Relaxed surfaces of TeZr2Si3In2 (Pmmn)

Miller indices refer to the conventional cell with roughly a = 3.7 Å, b = 3.7 Å, c = 49.1 Å. A slab's termination, or an adsorbate's site, needn't be the most stable one. Unless it was free, the lattice is the bulk crystal's, which may come from another functional.

A (001) slab (8 In, 12 Si, 4 Te and 8 Zr atoms), relaxed in r2SCAN+rVV10:
32
Lattice="3.6674 0 0 0 3.6913 0 0 0 61.5249" pbc="T T F"
Te 0.917 2.768 7.445
Zr 2.751 0.923 8.841
Si 2.751 2.768 10.95
Si 0.917 0.923 10.957
Zr 0.917 2.768 13.113
Si 2.751 0.923 13.893
Si 0.917 0.923 15.439
Zr 2.751 2.768 16.222
Si 2.751 0.923 18.377
Si 0.917 2.768 18.384
Zr 0.917 0.923 20.48
Te 2.751 2.768 21.846
In 0.917 0.923 24.142
In 2.751 2.768 26.009
In 0.917 0.923 27.922
In 2.751 2.768 29.792
In 0.917 0.923 31.733
In 2.751 2.768 33.603
In 0.917 0.923 35.516
In 2.751 2.768 37.383
Te 0.917 0.923 39.679
Zr 2.751 2.768 41.045
Si 2.751 0.923 43.141
Si 0.917 2.768 43.148
Zr 0.917 0.923 45.302
Si 2.751 2.768 46.086
Si 0.917 2.768 47.632
Zr 2.751 0.923 48.412
Si 0.917 0.923 50.575
Si 2.751 2.768 50.568
Zr 0.917 2.768 52.684
Te 2.751 0.923 54.08

A (113) slab (40 In, 60 Si, 20 Te and 40 Zr atoms), relaxed in r2SCAN+rVV10 with the first 56 atoms held:
160
Lattice="5.2034 0 0 2.5509 50.1167 0 0 0 27.5477" pbc="T T F"
Zr 2.559 35.603 11.518
In 5.178 20.348 11.746
Si 1.284 12.637 11.847
Si 3.886 12.646 11.849
Si 2.593 5.106 11.977
Si 5.195 5.115 11.978
In 2.576 22.243 12.045
Zr 3.852 47.296 12.044
Zr 5.161 39.808 12.181
In 5.178 24.101 12.338
Si 2.559 40.577 12.302
Te 6.453 48.645 12.257
In 2.576 26.016 12.64
Te 1.301 1.472 12.721
Si 5.195 9.54 12.676
Zr 2.593 10.308 12.797
Zr 3.903 2.821 12.934
In 5.178 27.873 12.933
Si 2.559 45.001 12.999
Si 5.161 45.01 13.001
Si 3.869 37.471 13.129
Si 6.47 37.479 13.13
In 2.576 29.768 13.231
Zr 5.195 14.513 13.46
In 5.178 31.63 13.525
Zr 1.301 7.038 13.599
Si 3.903 7.808 13.72
Te 2.593 15.854 13.671
Si 6.47 41.904 13.828
Te 2.576 33.858 13.876
Zr 3.869 42.673 13.949
In 5.195 18.081 14.023
Zr 5.178 35.198 14.088
In 2.593 19.943 14.316
Si 1.301 12.241 14.419
Si 3.903 12.232 14.417
Si 2.61 4.71 14.548
Si 5.212 4.701 14.547
In 5.195 21.838 14.615
Zr 6.47 46.891 14.614
Zr 2.576 39.403 14.75
Te 3.869 48.24 14.827
In 2.593 23.696 14.908
Si 5.178 40.172 14.872
Si 2.61 9.135 15.246
In 5.195 25.61 15.21
Te 3.919 1.067 15.291
Zr 5.212 9.903 15.367
Zr 1.318 2.416 15.504
In 2.593 27.468 15.503
Si 2.576 44.605 15.571
Si 5.178 44.596 15.569
Si 3.886 37.074 15.7
Si 6.487 37.065 15.699
In 5.195 29.363 15.801
Zr 2.61 14.108 16.03
Te 1.293 3.058 7.138
Si 5.213 10.224 7.407
Zr 2.571 11.056 7.797
Te 2.573 16.058 7.831
In 2.547 26.747 7.86
Zr 3.894 3.721 8.03
Si 2.766 45.86 8.028
In 5.194 28.572 8.129
In 2.639 30.358 8.233
Si 6.381 38.347 8.216
Si 3.847 38.373 8.205
In 5.242 32.17 8.295
Si 3.819 8.632 8.374
Zr 5.176 15.129 8.465
Te 2.536 34.826 8.537
Si 6.351 42.265 8.472
Si 6.12 44.576 8.531
Zr 1.24 7.887 8.583
In 4.503 18.72 8.898
Zr 3.683 43.433 8.892
Zr 5.132 36.116 8.973
In 1.987 20.695 9.238
Si 3.882 12.943 9.323
Si 1.285 12.952 9.326
Si 5.033 40.491 9.28
Te 3.906 48.788 9.34
Si 2.574 5.569 9.466
Si 5.208 5.559 9.488
In 4.635 22.553 9.478
Zr 6.495 47.562 9.556
In 2.085 24.297 9.667
Zr 2.461 40.208 9.695
Te 3.899 1.815 10.061
Si 2.588 9.864 10.127
In 4.824 26.217 10.117
Zr 5.171 10.644 10.246
Zr 1.295 3.246 10.359
Si 2.615 45.385 10.461
In 2.2 28.291 10.59
Si 3.855 37.883 10.624
Si 6.432 37.86 10.628
Si 5.113 45.364 10.596
In 2.441 32.261 10.722
Zr 2.598 14.894 10.848
In 4.914 30.275 10.837
Zr 3.896 7.48 11.039
Te 5.212 16.278 11.02
Si 1.29 8.195 11.188
Si 3.925 42.159 11.186
Te 5.151 34.295 11.255
Zr 6.484 43.05 11.34
In 2.528 18.546 11.526
In 2.641 31.165 16.022
Zr 3.889 6.661 16.208
Te 5.222 15.417 16.293
Si 1.245 7.552 16.362
Si 3.879 41.516 16.36
Te 5.161 33.433 16.528
Zr 6.477 42.232 16.509
In 5.459 19.436 16.711
Zr 2.571 34.817 16.7
In 2.728 17.45 16.825
Si 1.314 11.829 16.923
Si 3.941 11.851 16.919
Si 5.26 4.347 16.951
In 2.97 21.42 16.957
Si 2.555 4.327 17.087
Zr 3.874 46.465 17.188
Zr 5.202 39.067 17.301
In 5.549 23.494 17.431
Si 2.581 39.847 17.421
Te 6.474 47.897 17.487
Zr 2.709 9.504 17.853
In 3.084 25.415 17.881
Zr 3.878 2.149 17.992
In 5.738 27.158 18.069
Si 2.595 44.142 18.082
Si 5.165 44.153 18.059
Te 1.263 0.923 18.208
Si 3.885 36.759 18.222
Si 6.491 36.769 18.225
Si 5.34 9.22 18.267
In 3.183 29.017 18.31
Zr 5.241 13.596 18.575
In 5.87 30.991 18.65
Zr 1.486 6.279 18.656
Si 4.253 5.136 19.016
Te 2.634 14.886 19.011
Zr 3.929 41.825 18.965
Si 4.022 7.446 19.075
Zr 5.197 34.582 19.083
Si 6.554 41.08 19.173
Si 1.322 11.339 19.343
Si 3.992 11.364 19.332
In 5.131 17.542 19.253
In 2.53 19.353 19.315
In 5.179 21.14 19.418
Si 2.403 3.851 19.519
Zr 6.479 45.99 19.518
In 2.623 22.964 19.688
Te 2.596 33.654 19.717
Zr 2.598 38.655 19.751
Si 5.16 39.488 20.141
Te 3.876 46.653 20.41

A (111) slab (40 In, 60 Si, 20 Te and 40 Zr atoms), relaxed in r2SCAN+rVV10 with the first 54 atoms held:
160
Lattice="5.2034 0 0 2.5848 49.5735 0 0 0 27.4693" pbc="T T F"
Zr 3.886 7.252 11.511
In 5.178 31.567 11.486
Si 1.284 8.03 11.551
Te 2.576 33.819 11.604
Zr 5.178 35.174 11.675
Si 1.284 12.503 11.786
Si 3.886 12.512 11.787
Zr 2.576 39.425 11.899
Si 5.178 40.202 11.94
Si 2.576 44.684 12.175
Si 5.178 44.675 12.175
Si 2.593 5.026 12.696
Si 5.195 5.035 12.697
Si 5.195 9.508 12.932
Zr 2.593 10.285 12.973
Si 3.886 37.207 13.085
Si 6.487 37.199 13.084
Zr 5.195 14.536 13.196
Te 2.593 15.891 13.267
Si 3.886 41.68 13.32
In 5.195 18.143 13.385
Zr 6.487 42.458 13.361
In 2.593 20.025 13.484
In 5.195 21.941 13.585
Zr 3.886 46.722 13.585
In 2.593 23.819 13.684
Te 6.487 48.085 13.656
Te 1.301 1.488 13.813
In 5.195 25.755 13.785
Zr 3.903 2.852 13.885
In 2.593 27.633 13.884
In 5.195 29.548 13.985
Zr 1.301 7.115 14.109
Si 3.903 7.893 14.149
In 2.593 31.431 14.084
Te 5.195 33.683 14.202
Zr 2.593 35.038 14.273
Si 1.301 12.375 14.385
Si 3.903 12.366 14.385
Zr 5.195 39.289 14.497
Si 2.593 40.066 14.538
Si 2.593 44.538 14.773
Si 5.195 44.548 14.773
Si 2.61 4.898 15.295
Si 5.212 4.889 15.294
Si 2.61 9.371 15.53
Zr 5.212 10.148 15.571
Si 3.903 37.062 15.682
Si 6.504 37.071 15.683
Zr 2.61 14.399 15.794
Te 5.212 15.754 15.865
Si 6.504 41.544 15.918
In 2.61 18.006 15.984
Zr 3.903 42.322 15.959
Te 2.594 15.537 7.477
Si 5.164 5.456 7.723
Si 2.636 5.566 7.726
Si 5.128 9.667 7.658
Zr 2.552 10.464 7.911
Te 6.487 47.686 7.869
Si 3.826 41.849 8.044
Si 3.884 37.561 8.126
Si 6.542 37.701 8.135
Zr 5.192 14.613 8.153
Te 1.284 2.071 8.32
In 4.462 18.43 8.268
Zr 6.448 42.66 8.308
In 1.87 20.308 8.413
Si 3.807 7.898 8.562
In 4.54 22.188 8.55
In 1.98 24.122 8.573
Zr 3.884 46.853 8.602
Zr 3.881 3.301 8.671
In 4.604 25.967 8.689
Te 5.176 34.188 8.758
In 2.014 27.877 8.86
In 4.593 29.741 8.923
Zr 1.21 7.476 8.976
In 2.003 31.637 9.01
Si 2.494 40.121 8.977
Zr 2.566 35.453 9.103
Si 1.287 12.537 9.23
Si 3.882 12.532 9.233
Zr 5.103 39.635 9.355
Si 2.568 44.727 9.633
Si 5.185 44.734 9.633
Si 2.584 5.205 10.16
Si 5.178 5.205 10.161
Si 2.639 9.52 10.317
Zr 5.196 10.355 10.419
Zr 2.593 14.643 10.545
Te 5.204 16.031 10.57
Si 3.862 37.367 10.56
Si 6.476 37.366 10.561
Si 6.527 41.703 10.712
In 2.507 18.304 10.821
Zr 3.886 42.531 10.802
In 5.142 20.141 11.032
Zr 6.482 46.838 10.978
Te 3.882 48.27 10.991
Te 3.896 1.632 11.113
In 2.556 22.05 11.061
Zr 1.292 2.98 11.218
In 5.19 23.926 11.189
In 2.61 25.85 11.309
In 5.21 27.739 11.38
In 2.601 29.673 11.548
In 5.187 19.9 15.921
In 2.579 21.834 16.089
In 5.179 23.724 16.16
In 2.598 25.648 16.28
Zr 6.496 46.594 16.252
In 5.233 27.523 16.409
In 2.646 29.432 16.437
Te 3.892 47.942 16.356
Te 3.907 1.304 16.478
Zr 1.306 2.736 16.491
In 5.281 31.269 16.648
Zr 3.902 7.043 16.667
Si 1.261 7.87 16.757
Si 1.312 12.208 16.908
Si 3.926 12.207 16.91
Te 2.584 33.543 16.899
Zr 5.195 34.93 16.924
Zr 2.592 39.219 17.05
Si 5.149 40.053 17.153
Si 2.61 44.368 17.308
Si 5.204 44.368 17.309
Si 2.603 4.839 17.836
Si 5.22 4.847 17.836
Zr 2.686 9.938 18.114
Si 3.906 37.042 18.236
Si 6.501 37.036 18.239
Zr 5.222 14.12 18.366
Si 5.295 9.452 18.492
In 5.785 17.936 18.46
In 3.195 19.833 18.546
Zr 6.579 42.097 18.493
In 5.775 21.697 18.609
Te 2.612 15.385 18.711
In 3.185 23.607 18.78
Zr 3.907 46.272 18.799
Zr 3.904 2.72 18.867
In 5.808 25.451 18.897
In 3.248 27.386 18.919
Si 3.982 41.676 18.908
In 5.919 29.265 19.056
Te 6.504 47.502 19.149
Zr 1.341 6.914 19.161
In 3.326 31.144 19.202
Si 1.246 11.873 19.334
Si 3.905 12.012 19.343
Zr 2.597 34.96 19.316
Si 3.962 7.725 19.426
Te 1.301 1.887 19.601
Zr 5.237 39.109 19.559
Si 5.152 44.008 19.744
Si 2.624 44.118 19.747
Si 2.66 39.906 19.811
Te 5.195 34.036 19.993

A (112) slab (40 In, 60 Si, 20 Te and 40 Zr atoms), relaxed in r2SCAN+rVV10 with the first 64 atoms held:
160
Lattice="5.2034 0 0 -0.0338 49.7779 0 0 0 27.9403" pbc="T T F"
Te 1.301 1.482 11.539
Zr -0.008 14.544 11.603
Zr 2.576 39.467 11.607
Zr 3.903 2.84 11.681
Te 2.593 15.894 11.745
Si -0.025 40.241 11.688
In -0.008 18.136 11.981
Zr 1.301 7.086 12.128
Si 3.903 7.861 12.209
In 2.593 20.011 12.178
Si -0.025 44.696 12.157
Si 2.576 44.705 12.158
In -0.008 21.919 12.379
In 2.593 23.789 12.575
Si 1.301 12.324 12.678
Si 3.903 12.315 12.677
Si 1.284 37.182 12.675
Si 3.886 37.191 12.676
In -0.008 25.717 12.778
In 2.593 27.587 12.974
Si 3.886 41.645 13.144
Si 0.008 4.801 13.195
Si 2.61 4.81 13.196
In -0.008 29.495 13.175
Zr 1.284 42.42 13.225
In 2.593 31.37 13.372
Te -0.008 33.612 13.608
Si 2.61 9.265 13.665
Zr 0.008 10.039 13.746
Zr 2.593 34.962 13.749
Zr 3.886 46.666 13.672
Te 1.284 48.024 13.814
Te 3.919 1.21 14.126
Zr 2.61 14.272 14.191
Zr -0.008 39.195 14.194
Zr 1.318 2.568 14.269
Te 0.008 15.622 14.333
Si 2.593 39.969 14.276
In 2.61 17.864 14.568
Zr 3.919 6.814 14.715
Si -0.008 44.433 14.745
Si 2.593 44.424 14.744
Si 1.318 7.589 14.796
In 0.008 19.739 14.765
In 2.61 21.647 14.966
In 0.008 23.517 15.163
Si 1.318 12.043 15.265
Si 3.919 12.052 15.265
Si 1.301 36.919 15.263
Si 3.903 36.91 15.262
In 2.61 25.445 15.365
In 0.008 27.315 15.562
Si 1.301 41.373 15.731
Si 0.025 4.538 15.784
Si 2.627 4.529 15.783
In 2.61 29.223 15.762
Zr 3.903 42.148 15.813
In 0.008 31.098 15.959
Te 2.61 33.34 16.195
Si 0.025 8.993 16.252
Zr 2.627 9.767 16.333
Zr 0.008 34.69 16.337
Zr 1.301 46.394 16.259
Te 3.903 47.752 16.402
Si 3.865 37.857 7.725
Si 1.322 37.964 7.735
Si 3.821 42.101 7.885
In 5.146 26.217 7.965
Te 1.283 47.924 8.008
In 2.579 28.077 8.137
In 0.016 29.894 8.163
In 2.62 31.794 8.226
Te 5.165 34.37 8.162
Zr 1.244 42.888 8.189
Si 2.587 5.444 8.263
Si 0.055 5.574 8.277
Si 2.538 9.699 8.407
Te 5.188 15.575 8.555
Zr 2.564 35.677 8.557
Te 3.9 2.041 8.742
Zr 5.162 10.499 8.711
Si 2.496 40.307 8.708
Zr 3.884 47.059 8.702
Zr 1.295 3.255 9.137
Zr 5.103 39.831 9.076
Si 1.213 7.896 9.225
Zr 2.586 14.667 9.213
In 2.06 18.259 9.428
Zr 3.82 7.43 9.608
Si -0.02 44.889 9.623
Si 2.569 44.881 9.623
In 4.704 20.22 9.667
In 2.118 22.092 9.801
In 4.754 23.848 9.905
Si 1.286 12.504 10.144
Si 3.894 12.512 10.139
Si 1.273 37.495 10.142
Si 3.859 37.495 10.142
In 2.272 25.786 10.23
Si 1.325 41.807 10.541
In 4.842 27.881 10.605
In 5.061 31.812 10.642
Si 2.588 5.105 10.686
Si 5.199 5.104 10.687
Zr 3.887 42.629 10.676
In 2.346 29.856 10.757
Te 2.564 33.934 10.925
Si 0.051 9.411 11.053
Zr 5.171 35.239 11.082
Zr 1.278 46.919 11.073
Zr 2.607 10.25 11.196
Te 3.881 48.348 11.161
Zr 2.596 38.984 16.744
Te 1.322 0.886 16.78
Zr 3.925 2.315 16.867
Zr 0.033 13.995 16.858
Si 5.153 39.823 16.888
Te 2.64 15.3 17.016
In 2.858 19.378 17.183
Zr 1.317 6.605 17.264
In 0.142 17.422 17.298
In 0.361 21.352 17.336
Si 0.004 44.13 17.254
Si 2.615 44.129 17.254
Si 3.878 7.427 17.399
In 2.932 23.448 17.71
Si 1.345 11.739 17.798
Si 3.931 11.739 17.798
Si 1.309 36.722 17.801
Si 3.917 36.73 17.796
In 0.45 25.386 18.036
In 3.085 27.142 18.139
Si 0.02 4.345 18.317
Si 2.635 4.353 18.318
In 0.5 29.014 18.273
Zr 1.383 41.804 18.333
In 3.143 30.975 18.512
Zr 2.618 34.567 18.727
Si 3.991 41.338 18.715
Zr 3.909 45.979 18.804
Zr 0.1 9.403 18.865
Zr 1.32 2.175 19.238
Si 2.707 8.927 19.232
Zr 0.042 38.735 19.229
Te 1.303 47.193 19.199
Zr 2.639 13.557 19.383
Te 0.015 33.659 19.385
Si 2.666 39.535 19.533
In 2.584 17.44 19.714
Si 5.149 43.66 19.664
Si 2.616 43.79 19.677
Zr 3.96 6.346 19.751
Te 0.039 14.863 19.778
In 5.187 19.34 19.777
In 2.624 21.157 19.804
Te 3.921 1.31 19.932
In 0.057 23.017 19.976
Si 1.382 7.133 20.055
Si 3.882 11.27 20.205
Si 1.339 11.377 20.215

A (112) slab (40 In, 60 Si, 20 Te and 40 Zr atoms), relaxed in r2SCAN+rVV10 with the first 58 atoms held:
160
Lattice="5.2034 0 0 -0.0338 49.7779 0 0 0 27.6254" pbc="T T F"
In 2.559 28.131 11.523
Si 5.178 5.345 11.744
Si 2.576 5.354 11.745
In 5.161 30.039 11.724
Si 3.852 42.189 11.693
Zr 1.25 42.964 11.774
In 2.559 31.914 11.921
Si 2.576 9.809 12.213
Te 5.161 34.156 12.157
Zr 3.852 47.21 12.221
Zr 5.178 10.583 12.295
Zr 2.559 35.506 12.298
Te 1.25 48.568 12.363
Te 3.886 1.754 12.675
Zr 2.576 14.816 12.74
Zr 5.161 39.739 12.743
Zr 1.284 3.112 12.818
Si 2.559 40.513 12.825
Te 5.178 16.166 12.882
In 2.576 18.408 13.117
Zr 3.886 7.358 13.264
Si 1.284 8.133 13.345
In 5.178 20.283 13.314
Si 2.559 44.968 13.293
Si 5.161 44.977 13.294
In 2.576 22.191 13.515
In 5.178 24.061 13.711
Si 1.284 12.587 13.813
Si 3.886 12.596 13.814
Si 1.267 37.462 13.812
Si 3.869 37.454 13.811
In 2.576 25.989 13.914
In 5.178 27.859 14.111
Si 2.593 5.073 14.332
Si 5.195 5.082 14.333
In 2.576 29.767 14.311
Si 1.267 41.917 14.28
Zr 3.869 42.692 14.362
In 5.178 31.642 14.508
Te 2.576 33.884 14.744
Si 5.195 9.537 14.801
Zr 1.267 46.938 14.808
Zr 2.593 10.311 14.882
Zr 5.178 35.234 14.886
Te 3.869 48.296 14.951
Te 1.301 1.482 15.262
Zr -0.008 14.544 15.327
Zr 2.576 39.467 15.331
Zr 3.903 2.84 15.405
Si -0.025 40.241 15.412
Te 2.593 15.894 15.469
In -0.008 18.136 15.705
Zr 1.301 7.086 15.851
Si 3.903 7.861 15.933
In 2.593 20.011 15.902
Si -0.025 44.696 15.88
Si 2.576 44.705 15.881
In -0.008 21.919 16.102
Te 3.885 3.148 6.988
Te 5.168 16.068 7.12
Si 2.496 41.22 7.577
Zr 5.122 40.36 7.73
Zr 2.563 15.083 7.765
Zr 1.283 3.773 7.886
Si 1.258 8.752 8.086
In 1.398 18.986 8.096
Zr 3.859 7.905 8.238
In 4.022 20.974 8.257
Si 0.015 45.25 8.327
Si 2.531 45.383 8.34
In 1.595 22.911 8.451
In 4.364 24.83 8.469
In 1.858 26.6 8.685
Si 1.206 38.078 8.742
Si 1.219 12.993 8.769
Si 3.908 12.966 8.773
Si 3.859 38.069 8.764
Si 1.168 42.785 8.762
In 4.542 28.423 8.912
Si 2.585 5.682 9.246
Si 5.173 5.692 9.247
In 1.965 30.268 9.173
Zr 3.776 43.17 9.232
Te 2.552 34.646 9.334
Si 5.113 10.167 9.362
In 4.553 32.139 9.356
Te 3.847 48.578 9.471
Zr 2.524 10.772 9.733
Zr 1.241 47.332 9.652
Zr 5.149 35.861 9.754
Te 1.28 1.957 9.992
Zr 5.167 15.029 10.117
Zr 3.882 3.404 10.232
Te 2.57 16.463 10.204
Zr 2.552 40.09 10.167
Si -0.004 40.908 10.244
In 4.791 18.854 10.609
Zr 1.276 7.685 10.72
Si 3.909 8.475 10.781
Si 2.537 45.202 10.78
Si 5.146 45.204 10.781
In 2.239 20.656 10.89
In 4.895 22.578 10.971
Si 1.288 12.84 11.243
In 2.406 24.438 11.17
Si 1.24 37.761 11.233
Si 3.863 37.765 11.241
Si 3.854 12.839 11.251
In 5.102 26.299 11.372
In 2.652 23.75 16.254
Si 1.311 12.289 16.392
Si 3.891 12.285 16.385
Si 1.263 37.21 16.383
Si 3.901 37.211 16.375
In 0.145 25.612 16.455
In 2.86 27.472 16.654
In 0.312 29.394 16.735
Si 0.014 4.848 16.845
Si 2.609 4.846 16.845
Si 3.846 41.575 16.845
Zr 1.275 42.365 16.906
In 2.963 31.196 17.016
Si 2.555 9.142 17.382
Te -0.019 33.587 17.422
Zr 3.873 46.646 17.394
Zr -0.001 9.959 17.458
Zr 2.588 35.021 17.508
Te 1.271 48.093 17.633
Zr 2.606 14.189 17.871
Zr 0.027 39.278 17.892
Zr 1.31 2.717 17.974
Te 3.907 1.472 18.154
Te -0.001 15.404 18.291
In 3.202 17.911 18.27
Si 2.641 39.883 18.264
Zr 3.978 6.88 18.393
Si 2.581 44.358 18.379
Si 5.17 44.368 18.38
In 0.586 19.782 18.453
In 3.212 21.627 18.714
Si 1.383 7.265 18.863
Si 1.345 11.972 18.883
Si 3.895 11.981 18.862
In 0.693 23.45 18.94
Si 1.332 37.057 18.856
Si 3.846 37.084 18.853
In 3.39 25.22 19.157
In 0.956 27.138 19.174
Si 0.02 4.666 19.285
Si 2.536 4.8 19.298
In 3.732 29.076 19.369
Zr 3.895 42.145 19.388
In 1.153 31.064 19.53
Si 1.293 41.298 19.539
Zr 1.268 46.277 19.74
Zr 2.633 9.69 19.895
Zr -0.012 34.967 19.861
Si 0.055 8.83 20.049
Te 2.586 33.982 20.505
Te 3.87 46.902 20.637

A (113) slab (40 In, 60 Si, 20 Te and 40 Zr atoms), relaxed in r2SCAN+rVV10 with the first 62 atoms held:
160
Lattice="5.2034 0 0 2.5509 50.1167 0 0 0 27.7415" pbc="T T F"
Te 1.301 1.472 11.533
Si 5.195 9.54 11.488
Zr 2.593 10.308 11.609
Zr 3.903 2.821 11.746
In 5.178 27.873 11.745
Si 2.559 45.001 11.811
Si 5.161 45.01 11.813
Si 3.869 37.471 11.941
Si 6.47 37.479 11.942
In 2.576 29.768 12.043
Zr 5.195 14.513 12.272
In 5.178 31.63 12.337
Zr 1.301 7.038 12.41
Si 3.903 7.808 12.532
Te 2.593 15.854 12.483
Si 6.47 41.904 12.64
Te 2.576 33.858 12.688
In 5.195 18.081 12.835
Zr 3.869 42.673 12.761
Zr 5.178 35.198 12.899
In 2.593 19.943 13.128
Si 1.301 12.241 13.231
Si 3.903 12.232 13.229
Si 2.61 4.71 13.36
Si 5.212 4.701 13.359
In 5.195 21.838 13.427
Zr 6.47 46.891 13.426
Zr 2.576 39.403 13.562
Te 3.869 48.24 13.639
In 2.593 23.696 13.72
Si 5.178 40.172 13.684
In 5.195 25.61 14.022
Te 3.919 1.067 14.103
Si 2.61 9.135 14.058
Zr 5.212 9.903 14.179
Zr 1.318 2.416 14.316
In 2.593 27.468 14.315
Si 2.576 44.605 14.383
Si 5.178 44.596 14.381
Si 3.886 37.074 14.512
Si 6.487 37.065 14.511
In 5.195 29.363 14.613
Zr 2.61 14.108 14.842
In 2.593 31.225 14.907
Zr 3.919 6.633 14.98
Si 1.318 7.402 15.102
Te 5.212 15.449 15.053
Si 3.886 41.499 15.21
Te 5.195 33.453 15.258
Zr 6.487 42.268 15.331
In 2.61 17.676 15.405
Zr 2.593 34.793 15.469
In 5.212 19.538 15.698
Si 1.318 11.827 15.799
Si 3.919 11.836 15.801
Si 2.627 4.296 15.929
Si 5.229 4.305 15.93
In 2.61 21.433 15.997
Zr 3.886 46.485 15.996
Zr 5.195 38.998 16.132
Te 6.487 47.834 16.209
Si 2.593 39.767 16.254
Te 2.555 35.321 7.143
Si 6.481 42.6 7.368
Zr 3.84 43.438 7.764
Te 3.855 48.434 7.834
Zr 5.159 36.133 7.96
In 4.217 19 8.061
In 1.58 20.878 8.196
Si 1.409 12.743 8.317
Si 3.926 12.914 8.307
Si 5.089 41.01 8.342
Si 2.589 5.622 8.468
Si 5.256 5.737 8.494
In 4.278 22.71 8.458
Zr 2.506 40.263 8.535
Zr 6.456 47.547 8.492
In 1.897 24.652 8.607
Te 3.899 2.18 8.765
Si 2.531 9.985 8.75
In 4.656 26.447 8.907
Zr 5.143 10.632 9.1
Zr 1.294 3.371 9.228
In 2.21 28.289 9.209
Si 2.561 45.335 9.299
Si 5.15 45.329 9.296
Si 3.847 37.949 9.43
Si 6.469 37.945 9.432
Te 5.235 16.056 9.529
In 4.915 30.125 9.538
Si 1.217 8.119 9.581
In 2.366 31.926 9.623
Zr 2.612 14.774 9.701
Zr 3.824 7.559 9.896
Te 5.15 34.249 10.033
Si 3.859 42.243 10.091
Zr 6.445 43.016 10.207
In 2.08 18.412 10.32
Zr 2.556 35.629 10.302
Si 1.289 12.601 10.731
Si 3.892 12.597 10.717
In 4.83 20.38 10.787
Si 2.587 5.147 10.863
Si 5.192 5.148 10.864
Zr 3.859 47.278 10.851
In 2.276 22.301 10.964
Zr 5.167 39.854 11.004
Te 6.462 48.711 11.01
Si 2.561 40.57 11.146
In 4.988 24.163 11.226
In 2.496 26.036 11.517
In 5.292 23.27 16.224
In 2.8 25.143 16.516
Si 5.227 8.736 16.595
Te 1.327 0.596 16.731
Zr 2.622 9.452 16.738
In 5.512 27.006 16.778
Zr 3.929 2.028 16.89
Si 2.597 44.158 16.877
Si 5.201 44.159 16.878
In 2.958 28.926 16.954
Si 3.896 36.709 17.025
Si 6.499 36.705 17.011
Zr 5.232 13.677 17.439
In 5.708 30.894 17.422
Zr 1.344 6.29 17.535
Si 3.929 7.063 17.65
Te 2.638 15.057 17.709
Zr 3.964 41.747 17.846
Zr 5.177 34.532 18.041
In 5.422 17.38 18.119
In 2.873 19.182 18.204
Te 2.553 33.25 18.213
Si 6.571 41.187 18.161
Si 1.319 11.362 18.309
Si 3.942 11.358 18.312
Si 2.638 3.977 18.446
Si 5.227 3.972 18.443
In 5.578 21.017 18.533
Zr 6.494 45.935 18.513
Zr 2.645 38.674 18.641
In 3.132 22.86 18.834
Si 5.257 39.321 18.991
Te 3.889 47.126 18.977
In 5.891 24.655 19.134
Zr 1.332 1.76 19.249
Zr 5.282 9.044 19.207
Si 2.533 43.57 19.248
In 3.51 26.597 19.283
Si 5.2 43.684 19.274
Si 2.699 8.296 19.4
Si 3.862 36.392 19.435
Si 6.379 36.563 19.425
In 6.208 28.428 19.546
In 3.571 30.306 19.68
Zr 2.63 13.173 19.781
Te 3.933 0.872 19.908
Zr 3.948 5.868 19.977
Si 1.307 6.707 20.373
Te 5.233 13.986 20.598
